Relaxed surfaces of Tl6Cd2Cl7Br3 (Pm)

Miller indices refer to the conventional cell with roughly a = 8.4 Å, b = 4.0 Å, c = 15.2 Å, beta = 89.3°. A slab's termination, or an adsorbate's site, needn't be the most stable one. Unless it was free, the lattice is the bulk crystal's, which may come from another functional.

A (001) slab (3 Br, 2 Cd, 7 Cl and 6 Tl atoms), relaxed in r2SCAN+rVV10 with the first 8 atoms held:
18
Lattice="4.057 0 0 0 8.3418 0 0 0 29.4688" pbc="T T F"
Br 2.029 6.601 11.577
Tl 0 0.554 12.491
Tl 0 4.26 12.931
Cl 2.029 2.463 14.487
Br 0 6.746 14.957
Tl 2.029 4.712 16.511
Tl 2.029 0.24 16.979
Br 0 2.543 17.907
Cl 0 2.937 7.216
Cd 2.029 1.71 8.372
Cl 0 0.064 8.852
Tl 0 5.33 9.445
Cl 2.029 2.923 10.59
Cl 0 6.235 18.878
Tl 2.029 3.875 20.039
Cl 2.029 0.773 20.621
Cd 0 7.47 21.085
Cl 2.029 6.239 22.249

A (001) slab (3 Br, 2 Cd, 7 Cl and 6 Tl atoms), relaxed in r2SCAN+rVV10 with the first 8 atoms held:
18
Lattice="4.057 0 0 0 8.3418 0 0 0 29.1455" pbc="T T F"
Br 0 2.543 12.176
Cl 0 6.564 13.268
Tl 2.029 4.114 14.212
Cl 2.029 0.962 15.082
Cd 0 7.65 15.557
Cl 2.029 6.233 16.537
Cl 0 3.395 16.654
Cd 2.029 1.978 17.633
Tl 0 4.035 7.261
Cl 2.029 2.734 8.853
Br 0 6.496 9.027
Tl 2.029 4.977 10.909
Tl 2.029 0.4 11.099
Cl 0 0.323 18.169
Tl 0 5.512 19.186
Cl 2.029 3.033 19.912
Br 2.029 7.061 21.15
Tl 0 1.006 21.422

A (21-1) slab (12 Br, 8 Cd, 28 Cl and 24 Tl atoms), relaxed in r2SCAN+rVV10 with the first 36 atoms held:
72
Lattice="11.6372 0 0 -2.5228 15.5201 0 0 0 24.3393" pbc="T T F"
Cl 6.025 8.92 10.046
Tl 7.208 14.496 10.045
Tl 8.727 7.356 10.171
Cl 7.801 1.562 10.473
Cl -1.258 13.625 10.489
Br 0.182 6.068 10.625
Tl 3.242 6.992 10.579
Cl 2.12 15.493 10.561
Cd 5.371 2.616 10.727
Cd 2.043 0.5 10.757
Br 4.668 12.578 10.817
Cl 2.77 3.149 10.921
Tl 1.603 11.638 10.861
Cl 11.25 1.556 11.011
Cl 6.14 5.016 10.985
Tl 7.637 11.224 11.162
Tl 9.331 4.153 11.448
Br -1.128 9.695 11.448
Cl 3.196 9.52 12.892
Tl 4.379 15.097 12.891
Tl 5.898 7.956 13.016
Cl 4.972 2.163 13.319
Cl 7.55 14.226 13.335
Cl 1.814 0.574 13.407
Tl 0.413 7.593 13.424
Br 8.991 6.668 13.47
Cd 10.851 1.101 13.603
Cd 2.542 3.216 13.573
Tl -1.226 12.239 13.706
Br 1.839 13.178 13.663
Cl -0.059 3.75 13.767
Cl 3.311 5.617 13.83
Cl 8.421 2.157 13.856
Tl 4.808 11.825 14.008
Tl 6.503 4.753 14.293
Br 7.68 10.296 14.294
Tl -1.616 14.003 7.187
Cl 4.646 15.137 7.165
Cl 10.492 0.854 7.54
Tl 0.368 6.856 7.49
Cl 9.403 8.352 7.549
Cl 1.516 13.12 7.631
Cd 8.18 1.839 7.941
Br 3.246 5.422 7.865
Tl 6.228 5.981 8.045
Br 7.699 12.004 8.008
Cd 2.303 15.449 8.002
Cl 2.399 0.945 8.129
Cl 5.557 2.573 8.061
Cl 8.96 4.222 8.052
Tl 4.657 11.079 8.108
Tl -0.903 10.734 8.444
Tl 0.553 3.451 8.522
Br 1.968 9.185 8.651
Cl 0.047 9.995 15.475
Tl 4.019 0.233 15.83
Tl 2.899 8.524 15.775
Cl 2.201 2.785 16.193
Br 5.966 7.246 16.232
Tl 9.096 8.083 16.216
Cl 4.722 15.042 16.234
Cl 10.666 1.189 16.279
Cd -0.239 3.794 16.331
Tl 7.327 13.132 16.267
Cd 8.044 1.898 16.391
Br -1.282 13.774 16.453
Cl 0.558 6.117 16.711
Cl 5.723 2.854 16.798
Tl 1.445 12.205 16.761
Br 4.373 10.924 16.89
Cl 9.029 4.16 17.105
Tl 3.706 5.248 17.151

A (10-3) slab (9 Br, 6 Cd, 21 Cl and 18 Tl atoms), relaxed in r2SCAN+rVV10 with the first 18 atoms held:
54
Lattice="4.057 0 0 0 29.6381 0 0 0 26.1938" pbc="T T F"
Cl 2.029 11.75 11.474
Cl 0 15.021 11.634
Tl 2.029 29.338 11.633
Cl 2.029 17.918 11.743
Cl 2.029 2.668 12.22
Br 2.029 7.769 12.564
Tl 2.029 20.929 12.654
Cd 2.029 13.847 12.896
Tl 0 5.33 12.955
Tl 2.029 25.774 13.215
Cd 0 17.203 13.311
Tl 0 10.102 13.552
Br 0 23.321 13.598
Br 0 28.387 14.011
Tl 0 1.922 14.476
Cl 0 13.132 14.462
Cl 2.029 16.026 14.566
Cl 0 19.308 14.72
Cl 2.029 25.351 7.282
Tl 2.029 6.57 7.393
Cl 0 22.334 7.374
Cl 2.029 19.017 7.451
Cl 2.029 9.209 8.01
Br 2.029 14.809 8.222
Tl 2.029 28.045 8.228
Cd 2.029 21.161 8.666
Cd 0 24.481 8.802
Tl 0 12.758 8.924
Tl 0 17.365 9.043
Br 0 0.906 9.338
Tl 2.029 3.275 9.321
Br 0 5.934 9.669
Tl 0 9.304 10.248
Cl 2.029 23.53 10.245
Cl 0 26.787 10.168
Cl 0 20.508 10.302
Cl 0 7.523 15.914
Cl 2.029 10.549 15.892
Tl 2.029 21.889 15.887
Cl 2.029 4.285 15.981
Cl 2.029 25.23 16.492
Br 2.029 0.569 16.823
Tl 0 27.821 16.971
Tl 2.029 13.732 17.17
Tl 2.029 18.361 17.276
Cd 2.029 6.578 17.369
Cd 0 9.911 17.528
Tl 0 2.984 17.957
Br 0 16.282 17.956
Br 0 21.83 18.291
Tl 0 24.665 18.633
Cl 0 12.049 18.747
Cl 2.029 8.721 18.804
Cl 0 5.705 18.877

A (10-1) slab (12 Br, 8 Cd, 28 Cl and 24 Tl atoms), relaxed in r2SCAN+rVV10 with the first 30 atoms held:
72
Lattice="8.1141 0 0 0 17.5353 0 0 0 28.8758" pbc="T T F"
Cd 0 10.921 11.461
Cd 4.057 10.921 11.461
Cl 0 13.445 11.666
Cl 4.057 13.445 11.666
Cl 2.029 5.264 12.516
Cl 6.086 5.264 12.516
Tl 0 2.318 12.705
Tl 4.057 2.318 12.705
Cd 2.029 7.788 12.735
Cd 6.086 7.788 12.735
Cl 2.029 10.505 13.132
Cl 6.086 10.505 13.132
Br 0 16.856 13.845
Br 4.057 16.856 13.845
Tl 2.029 14.186 14.424
Tl 6.086 14.186 14.424
Cl 0 7.927 14.452
Cl 4.057 7.927 14.452
Tl 0 4.838 15.134
Tl 4.057 4.838 15.134
Br 2.029 2.319 15.409
Br 6.086 2.319 15.409
Br 0 12.231 15.954
Br 4.057 12.231 15.954
Tl 2.029 9.682 16.296
Tl 6.086 9.682 16.296
Tl 0 0.38 16.939
Tl 4.057 0.38 16.939
Cl 2.029 6.609 16.968
Cl 6.086 6.609 16.968
Cl 4.033 12.261 7.213
Tl 6.022 0.82 7.736
Tl 8.107 8.603 7.947
Tl 4.053 9.112 7.895
Br 6.055 6.429 8.223
Br 2.054 6.427 8.256
Tl 6.112 13.683 8.673
Br 4.116 16.173 8.69
Br 8.107 16.469 8.668
Tl 2.079 13.728 8.815
Cl 1.988 10.721 9.713
Cl 6.118 10.713 9.715
Tl 0.017 4.714 9.971
Tl 4.042 4.716 9.996
Cl 6.068 1.809 10.471
Cl 2.041 1.981 10.485
Cl 8.113 8.141 11.041
Cl 4.056 8.196 11.039
Tl 2.015 16.561 11.178
Tl 6.126 16.234 11.347
Cl 2.019 15.32 17.678
Cl 6.09 15.194 17.819
Cl 0.002 3.993 18.146
Tl 2.023 12.507 18.39
Cl 4.054 3.928 18.596
Cd 0.001 6.688 18.734
Cd 4.058 6.632 18.761
Tl 6.093 12.137 18.784
Cl 4.005 9.15 18.884
Cl 0.047 9.197 18.875
Cl 2.088 1.029 19.528
Cl 6.014 1.029 19.567
Cd 1.816 3.468 19.932
Cd 6.307 3.468 19.939
Tl 4.062 15.89 19.931
Tl 8.1 15.964 19.946
Cl 2.008 6.096 20.427
Cl 6.11 6.079 20.415
Br 0.061 12.947 20.908
Br 4.011 12.89 20.928
Tl 2.03 10.424 21.142
Cl 0.014 3.313 21.712

A (100) slab (6 Br, 4 Cd, 14 Cl and 12 Tl atoms), relaxed in r2SCAN+rVV10 with the first 17 atoms held:
36
Lattice="4.057 0 0 0 15.1914 0 0 0 30.7259" pbc="T T F"
Tl 0 9.67 11.495
Cl 2.029 1.34 11.67
Cd 2.029 13.953 12.613
Br 0 4.2 13.332
Cl 2.029 7.621 13.348
Cl 2.029 11.628 13.621
Cl 0 14.891 14.057
Tl 2.029 2.12 14.845
Tl 0 9.126 15.187
Tl 2.029 5.535 15.539
Tl 0 12.498 16.126
Cl 2.029 14.928 16.897
Cl 0 2.995 17.321
Br 0 7.032 17.616
Br 2.029 10.413 17.566
Cd 0 0.677 18.341
Cl 0 13.283 19.284
Tl 2.029 5.435 7.791
Tl 0 12.65 8.022
Cl 2.029 0.162 8.414
Cl 0 3.437 9.167
Br 0 7.218 9.3
Br 2.029 10.739 9.261
Cd 0 1.012 9.901
Cl 0 13.583 10.902
Tl 2.029 5.271 11.253
Tl 2.029 4.986 19.547
Tl 0 9.484 19.689
Cl 2.029 1.045 20.058
Cd 2.029 13.603 21.075
Cl 2.029 7.489 21.431
Br 0 3.946 21.827
Cl 2.029 11.185 21.827
Cl 0 14.461 22.544
Tl 2.029 1.972 22.96
Tl 0 8.977 23.004

A (101) slab (6 Br, 4 Cd, 14 Cl and 12 Tl atoms), relaxed in r2SCAN+rVV10 with the first 14 atoms held:
36
Lattice="4.057 0 0 0 17.1243 0 0 0 29.1568" pbc="T T F"
Tl 2.029 10.853 11.804
Cd 2.029 3.512 12.547
Tl 2.029 7.533 12.861
Br 0 13.172 12.89
Cl 0 5.035 13.352
Tl 0 16.351 13.656
Cl 2.029 1.972 14.559
Cl 0 9.502 14.597
Tl 2.029 12.227 15.453
Cl 2.029 6.45 15.814
Tl 0 3.952 16.324
Cl 2.029 15.464 16.272
Cd 0 7.975 16.618
Tl 0 0.55 17.146
Cl 0 6.034 7.438
Tl 2.029 8.248 8.093
Cl 2.029 2.675 8.175
Tl 0 0.327 9.003
Cd 0 4.183 9.084
Cl 2.029 11.821 9.116
Tl 0 13.844 9.757
Cl 2.029 5.241 10.491
Br 0 8.6 10.507
Br 2.029 16.288 11.12
Cl 0 2.34 11.21
Cl 2.029 9.138 17.944
Br 0 12.267 17.969
Br 2.029 2.837 18.559
Cl 0 6.24 18.668
Tl 2.029 14.732 19.237
Cd 2.029 7.31 20.082
Tl 2.029 11.181 20.13
Br 0 16.856 20.066
Tl 0 3.241 20.978
Cl 0 8.832 20.966
Cl 2.029 5.454 21.708

A (011) slab (9 Br, 6 Cd, 21 Cl and 18 Tl atoms), relaxed in r2SCAN+rVV10 with the first 18 atoms held:
54
Lattice="8.3418 0 0 0.4269 15.718 0 0 0 25.4315" pbc="T T F"
Tl 3.687 11.783 11.12
Tl 0.127 4.059 11.156
Tl 3.833 4.484 11.269
Cl 0.535 12.623 11.344
Cl 5.806 14.029 11.72
Br 6.319 6.441 11.792
Cd 1.551 15.087 12.002
Cl 2.196 1.587 12.595
Br 2.116 9.292 12.554
Cl 6.137 10.347 12.836
Br 6.174 2.653 12.88
Cd 7.223 12.558 13.426
Cl 2.036 5.464 13.631
Cl 2.968 13.618 13.71
Cl 8.238 15.03 14.087
Tl 4.285 7.42 14.153
Tl 4.676 0.155 14.312
Tl 8.155 7.871 14.274
Tl 4.147 5.378 7.257
Tl 3.801 12.718 7.269
Tl 8.465 5.436 7.377
Cl 0.679 14.006 7.423
Br 6.264 7.531 7.685
Cl 5.76 15.117 7.931
Cl 2.024 2.561 8.192
Cd 1.078 0.366 8.407
Br 2.222 10.365 8.471
Br 6.267 3.732 8.73
Cl 6.118 11.459 8.91
Cl 2.204 6.4 9.395
Cd 7.207 13.678 9.449
Cl 3.031 14.639 9.906
Tl 4.34 8.569 10.037
Tl 4.664 1.244 10.197
Tl 8.189 9.27 10.191
Cl 7.761 0.479 10.351
Cl 0.584 11.463 15.083
Tl 8.361 2.706 15.237
Tl 3.689 10.7 15.232
Tl 3.776 3.347 15.365
Cl 5.746 13.008 15.529
Br 6.254 5.466 15.997
Cd 1.563 13.979 15.981
Cl 2.211 0.481 16.529
Br 2.084 8.218 16.704
Br 6.044 1.575 16.941
Cd 7.27 11.563 17.033
Cl 6.348 9.361 17.253
Cl 3.005 12.529 17.497
Cl 2.174 4.559 17.627
Cl 8.088 13.65 18.005
Tl 8.361 6.455 18.129
Tl 4.207 6.56 18.183
Tl 4.948 14.924 18.165

A (10-2) slab (6 Br, 4 Cd, 14 Cl and 12 Tl atoms), relaxed in r2SCAN+rVV10 with the first 16 atoms held:
36
Lattice="4.057 0 0 0 22.8772 0 0 0 23.5242" pbc="T T F"
Br 2.029 9.119 9.925
Cl 0 20.857 9.886
Cl 2.029 17.604 10.349
Tl 2.029 1.018 10.517
Cl 2.029 4.043 10.539
Tl 0 11.596 10.459
Tl 0 6.796 10.764
Cl 0 14.742 10.787
Tl 2.029 20.689 12.737
Cl 2.029 12.696 12.758
Tl 0 3.732 12.895
Br 0 0.528 13.03
Tl 2.029 15.824 13.091
Cl 0 9.83 13.193
Cl 2.029 6.587 13.647
Br 0 18.351 13.571
Cl 2.029 18.993 7.181
Tl 2.029 4.141 7.509
Br 0 6.589 7.62
Tl 0 9.642 7.571
Cl 0 16.026 7.646
Tl 2.029 21.871 7.713
Br 0 1.62 8.049
Cl 2.029 12.66 8.276
Cd 0 18.419 8.8
Cd 2.029 15.071 9.08
Cd 0 12.361 14.472
Cd 2.029 9.008 14.753
Cl 0 14.769 15.238
Br 2.029 2.964 15.416
Cl 2.029 20.985 15.759
Tl 0 5.515 15.863
Cl 2.029 11.399 15.899
Tl 2.029 18.085 15.922
Tl 0 0.414 16.103
Cl 0 8.426 16.358
